Relaxed structures from a DFT study of Rh(C2H4)2Cp adsorbed on Rh(111) precovered with 5.1 O per nm²

They can include metastable forms and reference structures, such as a clean host or a free molecule. Learned potentials proposed many of the starting structures, and made any amorphous part.

A slab (C9H13O8Rh101), relaxed in rev-vdW-DF2 with the first 50 atoms held:
131
Lattice="13.4753 0 0 -6.7377 11.67 0 0 0 27.5" pbc="T T F"
Rh 0 1.556 6
Rh 2.695 1.556 6
Rh 5.39 1.556 6
Rh 8.085 1.556 6
Rh 10.78 1.556 6
Rh -1.347 3.89 6
Rh 1.348 3.89 6
Rh 4.043 3.89 6
Rh 6.738 3.89 6
Rh 9.433 3.89 6
Rh -2.695 6.224 6
Rh 0 6.224 6
Rh 2.695 6.224 6
Rh 5.39 6.224 6
Rh 8.085 6.224 6
Rh -4.043 8.558 6
Rh -1.347 8.558 6
Rh 1.348 8.558 6
Rh 4.043 8.558 6
Rh 6.738 8.558 6
Rh -5.39 10.892 6
Rh -2.695 10.892 6
Rh 0 10.892 6
Rh 2.695 10.892 6
Rh 5.39 10.892 6
Rh 1.348 0.778 8.2
Rh 4.043 0.778 8.2
Rh 6.738 0.778 8.2
Rh 9.433 0.778 8.2
Rh 12.128 0.778 8.2
Rh 0 3.112 8.2
Rh 2.695 3.112 8.2
Rh 5.39 3.112 8.2
Rh 8.085 3.112 8.2
Rh 10.78 3.112 8.2
Rh -1.347 5.446 8.2
Rh 1.348 5.446 8.2
Rh 4.043 5.446 8.2
Rh 6.738 5.446 8.2
Rh 9.433 5.446 8.2
Rh -2.695 7.78 8.2
Rh 0 7.78 8.2
Rh 2.695 7.78 8.2
Rh 5.39 7.78 8.2
Rh 8.085 7.78 8.2
Rh -4.043 10.114 8.2
Rh -1.347 10.114 8.2
Rh 1.348 10.114 8.2
Rh 4.043 10.114 8.2
Rh 6.738 10.114 8.2
Rh 4.051 2.34 10.34
Rh 6.741 2.334 10.316
Rh 9.428 2.334 10.343
Rh 2.7 4.677 10.347
Rh -4.042 7.002 10.316
Rh 6.726 11.667 10.347
Rh 2.691 0.006 10.39
Rh 5.395 0.002 10.369
Rh 10.784 0.011 10.37
Rh -1.332 2.327 10.355
Rh 1.345 2.347 10.383
Rh -2.689 4.678 10.356
Rh -0.001 4.661 10.386
Rh 5.393 4.669 10.405
Rh 8.092 4.661 10.4
Rh -1.338 7.013 10.391
Rh 1.346 7.013 10.358
Rh 4.034 7.005 10.4
Rh 6.743 6.99 10.353
Rh -2.705 9.331 10.372
Rh -0.005 9.336 10.354
Rh 2.687 9.322 10.394
Rh 5.388 9.335 10.357
Rh 8.067 9.335 10.397
Rh 1.347 11.656 10.392
Rh -0.039 6.193 12.546
Rh -2.719 10.918 12.528
Rh 2.714 10.949 12.544
Rh 0.011 1.535 12.579
Rh 5.4 1.55 12.579
Rh 8.08 1.538 12.575
Rh 2.755 1.561 12.568
Rh 10.747 1.605 12.571
Rh -1.36 3.865 12.593
Rh 4.046 3.913 12.592
Rh 6.738 3.923 12.604
Rh 9.449 3.887 12.572
Rh 5.383 6.184 12.585
Rh 8.115 6.185 12.603
Rh -2.672 6.252 12.569
Rh 2.659 6.26 12.6
Rh 6.729 8.522 12.578
Rh -4.075 8.59 12.591
Rh -1.341 8.563 12.561
Rh -5.363 10.871 12.601
Rh 0.01 10.89 12.556
Rh 1.308 3.859 12.715
Rh 4.012 8.548 12.704
Rh 1.326 8.596 12.67
Rh 5.397 10.943 12.702
O 6.746 2.332 13.826
O -4.014 7.023 13.83
O 0.125 0.039 13.874
O 2.777 3.058 13.861
O 10.768 3.122 13.867
O 1.312 5.532 13.863
O 5.451 7.705 13.859
O 3.964 10.196 13.888
C -1.097 8.6 14.766
C 1.13 9.439 14.79
C 0.214 10.59 14.752
C 0.322 8.238 14.886
C -1.141 10.056 14.884
H -2.05 10.656 14.979
H 0.697 7.234 15.077
H -1.917 7.94 15.059
H 2.181 9.516 15.071
H 0.502 11.6 15.052
Rh -0.191 9.413 16.783
H 5.539 0.2 17.199
H 0.833 7.05 17.546
H -2.667 9.891 17.699
H 2.259 9.101 17.861
C -0.875 11.107 17.912
C 0.465 7.895 18.135
C -1.69 9.993 18.179
C 1.263 9.043 18.307
H -0.128 11.443 18.633
H -0.305 7.639 18.865
H -1.586 9.455 19.125
H 1.114 9.685 19.178

A slab (C9H13O8Rh101), relaxed in rev-vdW-DF2 with the first 50 atoms held:
131
Lattice="13.4753 0 0 -6.7377 11.67 0 0 0 27.5" pbc="T T F"
Rh 0 1.556 6
Rh 2.695 1.556 6
Rh 5.39 1.556 6
Rh 8.085 1.556 6
Rh 10.78 1.556 6
Rh -1.347 3.89 6
Rh 1.348 3.89 6
Rh 4.043 3.89 6
Rh 6.738 3.89 6
Rh 9.433 3.89 6
Rh -2.695 6.224 6
Rh 0 6.224 6
Rh 2.695 6.224 6
Rh 5.39 6.224 6
Rh 8.085 6.224 6
Rh -4.043 8.558 6
Rh -1.347 8.558 6
Rh 1.348 8.558 6
Rh 4.043 8.558 6
Rh 6.738 8.558 6
Rh -5.39 10.892 6
Rh -2.695 10.892 6
Rh 0 10.892 6
Rh 2.695 10.892 6
Rh 5.39 10.892 6
Rh 1.348 0.778 8.2
Rh 4.043 0.778 8.2
Rh 6.738 0.778 8.2
Rh 9.433 0.778 8.2
Rh 12.128 0.778 8.2
Rh 0 3.112 8.2
Rh 2.695 3.112 8.2
Rh 5.39 3.112 8.2
Rh 8.085 3.112 8.2
Rh 10.78 3.112 8.2
Rh -1.347 5.446 8.2
Rh 1.348 5.446 8.2
Rh 4.043 5.446 8.2
Rh 6.738 5.446 8.2
Rh 9.433 5.446 8.2
Rh -2.695 7.78 8.2
Rh 0 7.78 8.2
Rh 2.695 7.78 8.2
Rh 5.39 7.78 8.2
Rh 8.085 7.78 8.2
Rh -4.043 10.114 8.2
Rh -1.347 10.114 8.2
Rh 1.348 10.114 8.2
Rh 4.043 10.114 8.2
Rh 6.738 10.114 8.2
Rh -0.004 0.01 10.342
Rh 1.345 2.332 10.322
Rh 8.086 4.669 10.322
Rh 10.774 4.662 10.345
Rh -2.696 9.336 10.323
Rh 2.694 9.334 10.317
Rh 1.357 11.668 10.34
Rh 5.373 0 10.361
Rh 10.787 0.002 10.403
Rh 4.036 2.336 10.408
Rh 6.734 2.342 10.358
Rh 9.43 2.327 10.407
Rh 12.119 2.342 10.407
Rh 0.007 4.666 10.357
Rh 2.692 4.662 10.353
Rh 5.397 4.67 10.352
Rh -4.035 6.991 10.401
Rh -1.342 7.016 10.359
Rh 1.348 7.007 10.407
Rh 4.036 7.006 10.355
Rh 6.736 6.999 10.409
Rh -5.383 9.323 10.359
Rh 5.385 9.33 10.359
Rh 0.004 9.351 10.4
Rh -4.059 11.667 10.402
Rh 2.735 1.535 12.602
Rh 8.083 1.517 12.566
Rh -0.009 1.595 12.583
Rh 5.379 1.579 12.614
Rh 10.776 1.551 12.631
Rh -1.384 3.909 12.572
Rh 1.35 3.868 12.586
Rh 4.109 3.895 12.591
Rh 6.749 3.916 12.589
Rh 9.404 3.871 12.583
Rh -2.671 6.214 12.573
Rh 0.021 6.222 12.606
Rh 2.657 6.167 12.597
Rh 5.352 6.281 12.597
Rh 8.081 6.267 12.602
Rh -4.024 8.511 12.601
Rh 1.31 8.54 12.603
Rh 6.724 8.543 12.609
Rh -1.317 8.605 12.598
Rh 4.015 8.564 12.585
Rh -5.424 10.871 12.575
Rh -2.758 10.898 12.602
Rh -0.005 10.93 12.571
Rh 2.715 10.875 12.573
Rh 5.417 10.908 12.562
O 1.38 2.32 13.83
O 8.083 4.7 13.836
O -2.696 9.335 13.833
O 2.672 9.33 13.833
O 6.738 0.795 13.863
O 4.035 5.449 13.855
O -1.346 5.45 13.86
O 6.715 10.119 13.868
H 10.075 0.495 14.848
C 10.716 1.39 14.884
H 12.75 0.445 15.264
H 9.188 3.015 15.335
C 12.094 1.307 15.382
C 10.212 2.656 15.426
C -1.017 2.557 15.952
C 11.304 3.385 15.982
H -0.021 2.829 16.294
H -2.212 4.408 16.35
Rh 10.841 1.524 17.208
H 5.43 10.855 17.405
H 8.186 1.233 17.516
H 9.179 3.459 18.11
C 4.774 11.366 18.114
C 8.989 1.301 18.256
H 3.935 10.769 18.474
C 9.541 2.548 18.593
H -0.45 1.118 18.765
C 11.992 0.781 18.868
H 9.028 0.476 18.971
H 10.027 2.704 19.557
H 11.519 1.039 19.819

A slab (C9H13O8Rh101), relaxed in rev-vdW-DF2 with the first 50 atoms held:
131
Lattice="13.4753 0 0 -6.7377 11.67 0 0 0 27.5" pbc="T T F"
Rh 0 1.556 6
Rh 2.695 1.556 6
Rh 5.39 1.556 6
Rh 8.085 1.556 6
Rh 10.78 1.556 6
Rh -1.347 3.89 6
Rh 1.348 3.89 6
Rh 4.043 3.89 6
Rh 6.738 3.89 6
Rh 9.433 3.89 6
Rh -2.695 6.224 6
Rh 0 6.224 6
Rh 2.695 6.224 6
Rh 5.39 6.224 6
Rh 8.085 6.224 6
Rh -4.043 8.558 6
Rh -1.347 8.558 6
Rh 1.348 8.558 6
Rh 4.043 8.558 6
Rh 6.738 8.558 6
Rh -5.39 10.892 6
Rh -2.695 10.892 6
Rh 0 10.892 6
Rh 2.695 10.892 6
Rh 5.39 10.892 6
Rh 1.348 0.778 8.2
Rh 4.043 0.778 8.2
Rh 6.738 0.778 8.2
Rh 9.433 0.778 8.2
Rh 12.128 0.778 8.2
Rh 0 3.112 8.2
Rh 2.695 3.112 8.2
Rh 5.39 3.112 8.2
Rh 8.085 3.112 8.2
Rh 10.78 3.112 8.2
Rh -1.347 5.446 8.2
Rh 1.348 5.446 8.2
Rh 4.043 5.446 8.2
Rh 6.738 5.446 8.2
Rh 9.433 5.446 8.2
Rh -2.695 7.78 8.2
Rh 0 7.78 8.2
Rh 2.695 7.78 8.2
Rh 5.39 7.78 8.2
Rh 8.085 7.78 8.2
Rh -4.043 10.114 8.2
Rh -1.347 10.114 8.2
Rh 1.348 10.114 8.2
Rh 4.043 10.114 8.2
Rh 6.738 10.114 8.2
Rh -0.003 0.009 10.342
Rh 1.348 2.334 10.317
Rh 8.084 4.67 10.32
Rh 10.773 4.662 10.344
Rh -2.696 9.336 10.323
Rh 2.694 9.335 10.318
Rh 1.357 11.668 10.342
Rh 5.373 0.001 10.36
Rh 10.787 0.001 10.404
Rh 4.036 2.336 10.409
Rh 6.736 2.341 10.361
Rh 9.43 2.326 10.41
Rh 12.12 2.342 10.406
Rh 0.005 4.665 10.359
Rh 2.692 4.663 10.354
Rh 5.396 4.67 10.352
Rh -4.035 6.991 10.401
Rh -1.341 7.016 10.359
Rh 1.348 7.008 10.407
Rh 4.036 7.007 10.355
Rh 6.735 6.998 10.408
Rh -5.383 9.323 10.358
Rh 5.384 9.33 10.359
Rh 0.004 9.351 10.4
Rh -4.058 11.668 10.402
Rh 2.726 1.538 12.606
Rh 8.082 1.52 12.57
Rh -0.003 1.59 12.566
Rh 5.372 1.579 12.613
Rh 10.78 1.552 12.633
Rh -1.384 3.91 12.576
Rh 1.349 3.866 12.587
Rh 4.107 3.895 12.592
Rh 6.749 3.915 12.587
Rh 9.407 3.867 12.585
Rh -2.67 6.214 12.572
Rh 0.023 6.225 12.607
Rh 2.657 6.168 12.597
Rh 5.351 6.281 12.596
Rh 8.081 6.268 12.6
Rh -4.022 8.51 12.601
Rh 1.311 8.542 12.603
Rh 6.724 8.541 12.608
Rh -1.316 8.605 12.598
Rh 4.014 8.566 12.586
Rh -5.422 10.869 12.576
Rh -2.76 10.898 12.603
Rh -0.006 10.929 12.569
Rh 2.718 10.881 12.579
Rh 5.421 10.91 12.565
O 1.353 2.316 13.837
O 8.086 4.699 13.829
O -2.695 9.336 13.833
O 2.671 9.337 13.834
O 6.721 0.789 13.862
O 4.034 5.449 13.855
O -1.343 5.459 13.861
O 6.718 10.113 13.863
H 11.311 0.406 14.861
C 10.865 1.412 14.892
H 8.693 0.913 15.348
H -0.773 2.704 15.255
C 9.517 1.62 15.427
C 11.629 2.565 15.379
C 10.722 3.516 15.936
C 9.426 2.933 15.962
H 8.517 3.412 16.32
H -2.493 4.52 16.261
Rh 10.841 1.644 17.219
H -0.117 0.743 17.477
H 2.267 11.37 17.584
H -0.523 3.173 17.945
C 9.802 0.064 18.237
C 12.627 1.046 18.232
C -1.071 2.407 18.498
H 3.753 10.966 18.59
H 8.708 1.832 18.881
H 12.421 0.298 19
C 9.635 1.261 18.956
H -1.469 2.733 19.46
H 10.205 1.433 19.872

A slab (C9H13O8Rh101), relaxed in rev-vdW-DF2 with the first 50 atoms held:
131
Lattice="13.4753 0 0 -6.7377 11.67 0 0 0 27.5" pbc="T T F"
Rh 0 1.556 6
Rh 2.695 1.556 6
Rh 5.39 1.556 6
Rh 8.085 1.556 6
Rh 10.78 1.556 6
Rh -1.347 3.89 6
Rh 1.348 3.89 6
Rh 4.043 3.89 6
Rh 6.738 3.89 6
Rh 9.433 3.89 6
Rh -2.695 6.224 6
Rh 0 6.224 6
Rh 2.695 6.224 6
Rh 5.39 6.224 6
Rh 8.085 6.224 6
Rh -4.043 8.558 6
Rh -1.347 8.558 6
Rh 1.348 8.558 6
Rh 4.043 8.558 6
Rh 6.738 8.558 6
Rh -5.39 10.892 6
Rh -2.695 10.892 6
Rh 0 10.892 6
Rh 2.695 10.892 6
Rh 5.39 10.892 6
Rh 1.348 0.778 8.2
Rh 4.043 0.778 8.2
Rh 6.738 0.778 8.2
Rh 9.433 0.778 8.2
Rh 12.128 0.778 8.2
Rh 0 3.112 8.2
Rh 2.695 3.112 8.2
Rh 5.39 3.112 8.2
Rh 8.085 3.112 8.2
Rh 10.78 3.112 8.2
Rh -1.347 5.446 8.2
Rh 1.348 5.446 8.2
Rh 4.043 5.446 8.2
Rh 6.738 5.446 8.2
Rh 9.433 5.446 8.2
Rh -2.695 7.78 8.2
Rh 0 7.78 8.2
Rh 2.695 7.78 8.2
Rh 5.39 7.78 8.2
Rh 8.085 7.78 8.2
Rh -4.043 10.114 8.2
Rh -1.347 10.114 8.2
Rh 1.348 10.114 8.2
Rh 4.043 10.114 8.2
Rh 6.738 10.114 8.2
Rh -1.346 2.338 10.311
Rh 1.342 2.333 10.348
Rh -1.337 6.992 10.345
Rh 1.347 7.002 10.322
Rh 6.737 6.998 10.311
Rh -2.696 9.341 10.348
Rh 5.397 9.334 10.344
Rh -1.357 11.665 10.341
Rh 2.691 0.012 10.387
Rh 8.087 -0.001 10.396
Rh 10.782 0.008 10.354
Rh 4.055 2.332 10.355
Rh 6.744 2.332 10.373
Rh 9.437 2.345 10.365
Rh 0.012 4.66 10.396
Rh 2.701 4.684 10.356
Rh 5.391 4.667 10.413
Rh 8.079 4.667 10.392
Rh 10.774 4.667 10.416
Rh 4.044 7.02 10.395
Rh 9.428 7.006 10.385
Rh -5.385 9.334 10.385
Rh -0.016 9.333 10.397
Rh 2.68 9.335 10.352
Rh 6.734 11.666 10.397
Rh 5.402 1.526 12.546
Rh 8.141 1.551 12.537
Rh 10.791 1.585 12.545
Rh 8.048 6.252 12.549
Rh -0.019 1.514 12.591
Rh 2.664 1.613 12.576
Rh -1.328 3.93 12.596
Rh 1.366 3.886 12.578
Rh 4.04 3.905 12.598
Rh -2.676 6.22 12.573
Rh 0.023 6.177 12.6
Rh 5.333 6.226 12.588
Rh 2.722 6.275 12.6
Rh -1.353 8.529 12.573
Rh 6.733 8.542 12.578
Rh 1.286 8.566 12.607
Rh 4.031 8.596 12.569
Rh -5.428 10.924 12.59
Rh 0.028 10.856 12.591
Rh 2.696 10.894 12.603
Rh 5.408 10.855 12.582
Rh 6.708 3.86 12.668
Rh 9.403 3.941 12.663
Rh -4.029 8.579 12.683
Rh -2.695 10.951 12.705
O -1.335 2.353 13.822
O 1.349 7.003 13.838
O 6.691 7.014 13.834
O 5.524 0.043 13.874
O 2.702 3.136 13.868
O -2.624 7.713 13.873
O 4.037 10.131 13.861
O -4.138 10.201 13.883
C 8.119 2.122 14.842
C 6.878 2.901 14.783
C 9.254 3.056 14.792
C 7.24 4.299 14.838
C 8.706 4.397 14.855
H 8.183 1.041 14.994
H 5.894 2.497 15.016
H 10.285 2.782 15.014
H 6.576 5.12 15.098
H 9.259 5.303 15.103
Rh 8.091 3.208 16.788
H 9.088 0.76 17.255
H 7.192 5.628 17.528
H 6.623 1.127 17.626
C 8.743 1.541 17.938
H 9.626 5.121 17.893
C 7.36 1.751 18.14
C 7.491 4.768 18.132
C 8.854 4.481 18.327
H 9.465 1.814 18.709
H 6.741 4.422 18.845
H 7.008 2.191 19.076
H 9.172 3.911 19.203

A slab (C9H13O8Rh101), relaxed in rev-vdW-DF2 with the first 50 atoms held:
131
Lattice="13.4753 0 0 -6.7377 11.67 0 0 0 27.5" pbc="T T F"
Rh 0 1.556 6
Rh 2.695 1.556 6
Rh 5.39 1.556 6
Rh 8.085 1.556 6
Rh 10.78 1.556 6
Rh -1.347 3.89 6
Rh 1.348 3.89 6
Rh 4.043 3.89 6
Rh 6.738 3.89 6
Rh 9.433 3.89 6
Rh -2.695 6.224 6
Rh 0 6.224 6
Rh 2.695 6.224 6
Rh 5.39 6.224 6
Rh 8.085 6.224 6
Rh -4.043 8.558 6
Rh -1.347 8.558 6
Rh 1.348 8.558 6
Rh 4.043 8.558 6
Rh 6.738 8.558 6
Rh -5.39 10.892 6
Rh -2.695 10.892 6
Rh 0 10.892 6
Rh 2.695 10.892 6
Rh 5.39 10.892 6
Rh 1.348 0.778 8.2
Rh 4.043 0.778 8.2
Rh 6.738 0.778 8.2
Rh 9.433 0.778 8.2
Rh 12.128 0.778 8.2
Rh 0 3.112 8.2
Rh 2.695 3.112 8.2
Rh 5.39 3.112 8.2
Rh 8.085 3.112 8.2
Rh 10.78 3.112 8.2
Rh -1.347 5.446 8.2
Rh 1.348 5.446 8.2
Rh 4.043 5.446 8.2
Rh 6.738 5.446 8.2
Rh 9.433 5.446 8.2
Rh -2.695 7.78 8.2
Rh 0 7.78 8.2
Rh 2.695 7.78 8.2
Rh 5.39 7.78 8.2
Rh 8.085 7.78 8.2
Rh -4.043 10.114 8.2
Rh -1.347 10.114 8.2
Rh 1.348 10.114 8.2
Rh 4.043 10.114 8.2
Rh 6.738 10.114 8.2
Rh -0.002 0.009 10.346
Rh 1.349 2.333 10.323
Rh 8.084 4.672 10.322
Rh 10.772 4.665 10.347
Rh -2.696 9.335 10.321
Rh 2.693 9.334 10.32
Rh 1.355 11.667 10.342
Rh 5.373 0.001 10.359
Rh -1.349 2.348 10.387
Rh 4.036 2.336 10.408
Rh 6.732 2.341 10.361
Rh 9.42 2.33 10.391
Rh 0.007 4.669 10.359
Rh 2.691 4.663 10.352
Rh 5.397 4.671 10.351
Rh -4.035 6.992 10.401
Rh -1.342 7.016 10.361
Rh 1.348 7.008 10.407
Rh 4.036 7.007 10.354
Rh 6.736 6.998 10.408
Rh 5.385 9.33 10.364
Rh 8.092 9.322 10.358
Rh 0.003 9.352 10.401
Rh -4.059 11.667 10.399
Rh 4.05 11.664 10.389
Rh 10.778 1.557 12.535
Rh 2.729 1.537 12.605
Rh 8.1 1.516 12.579
Rh -0.033 1.594 12.595
Rh 5.377 1.58 12.61
Rh -1.391 3.898 12.587
Rh 1.346 3.867 12.582
Rh 4.106 3.895 12.585
Rh 6.749 3.913 12.59
Rh 9.411 3.85 12.6
Rh -2.67 6.211 12.576
Rh 0.021 6.221 12.611
Rh 2.655 6.169 12.595
Rh 5.355 6.283 12.593
Rh 8.082 6.269 12.602
Rh -4.021 8.511 12.604
Rh 1.307 8.54 12.601
Rh 6.725 8.543 12.61
Rh -1.317 8.606 12.6
Rh 4.016 8.567 12.583
Rh -5.424 10.872 12.573
Rh -2.758 10.897 12.593
Rh -0.001 10.929 12.565
Rh 2.73 10.896 12.601
Rh 5.41 10.929 12.591
O 1.348 2.306 13.823
O 8.1 4.696 13.823
O -2.694 9.34 13.836
O 2.667 9.333 13.822
O 6.739 0.791 13.859
O -1.344 5.44 13.854
O 4.039 5.455 13.854
O 6.718 10.116 13.858
H 2.443 0.156 15.305
H 5.344 3.919 15.36
H -1.602 11.554 15.451
H 6.351 2.41 15.71
H 1.902 3.477 15.81
H 3.309 4.657 15.994
C 5.676 3.179 16.093
C 3.051 0.234 16.204
C 4.464 0.088 16.281
C 2.708 3.861 16.44
Rh 3.965 2.184 16.985
C 2.578 0.551 17.516
C 5.627 3.475 17.464
C 4.86 0.254 17.65
H 1.538 0.723 17.784
C 2.663 3.697 17.833
H 5.273 4.455 17.794
H 5.877 0.18 18.026
H 6.288 2.966 18.169
H 1.814 3.194 18.301
C 3.692 0.514 18.427
H 3.217 4.366 18.494
H 3.65 0.659 19.503
